Relaxed crystal structures

Pr12Ni6Sb (Im-3), relaxed in r2SCAN:
{"group": "Im-3", "cell": {"a": 10.13}, "sites": [["Pr", "24g", 0, 0.1871, 0.309], ["Ni", "12e", 0.1195, 0, 0.5], ["Sb", "2a", 0, 0, 0]]}

PrSbTe (P4/nmm), relaxed in r2SCAN:
{"group": "P4/nmm", "origin": 2, "cell": {"a": 4.369, "c": 9.648}, "sites": [["Pr", "2c", 0.25, 0.25, 0.275], ["Sb", "2a", 0.75, 0.25, 0], ["Te", "2c", 0.25, 0.25, 0.6245]]}

PrSbTe (P4/nmm), relaxed in PBEsol:
{"group": "P4/nmm", "origin": 2, "cell": {"a": 4.313, "c": 9.442}, "sites": [["Pr", "2c", 0.25, 0.25, 0.2736], ["Sb", "2a", 0.75, 0.25, 0], ["Te", "2c", 0.25, 0.25, 0.6241]]}

Pr2Au3Sb (Pmm2), relaxed in r2SCAN:
{"group": "Pmm2", "cell": {"a": 3.917, "b": 4.588, "c": 8.338}, "sites": [["Pr", "1a", 0, 0, 0], ["Pr", "1b", 0, 0.5, 0.4762], ["Au", "1c", 0.5, 0, 0.3227], ["Au", "1c", 0.5, 0, 0.6473], ["Au", "1d", 0.5, 0.5, 0.1514], ["Sb", "1d", 0.5, 0.5, 0.8211]]}

Pr2SbO2 (I4/mmm), relaxed in r2SCAN:
{"group": "I4/mmm", "cell": {"a": 4.016, "c": 13.901}, "sites": [["Pr", "4e", 0, 0, 0.3372], ["Sb", "2a", 0, 0, 0], ["O", "4d", 0, 0.5, 0.25]]}

Pr2SbO2 (I4/mmm), relaxed in PBEsol:
{"group": "I4/mmm", "cell": {"a": 3.982, "c": 13.746}, "sites": [["Pr", "4e", 0, 0, 0.3383], ["Sb", "2a", 0, 0, 0], ["O", "4d", 0, 0.5, 0.25]]}

PrNdSb (I4/mmm), relaxed in r2SCAN:
{"group": "I4/mmm", "cell": {"a": 4.589, "c": 17.92}, "sites": [["Pr", "4e", 0, 0, 0.18], ["Nd", "4c", 0, 0.5, 0], ["Sb", "4e", 0, 0, 0.3634]]}

Pr3ZrSb5 (P63/mcm), relaxed in r2SCAN:
{"group": "P6_3/mcm", "cell": {"a": 9.606, "c": 6.352}, "sites": [["Pr", "6g", 0.3819, 0, 0.25], ["Zr", "2b", 0, 0, 0], ["Sb", "4d", "1/3", "2/3", 0], ["Sb", "6g", 0.7392, 0, 0.25]]}
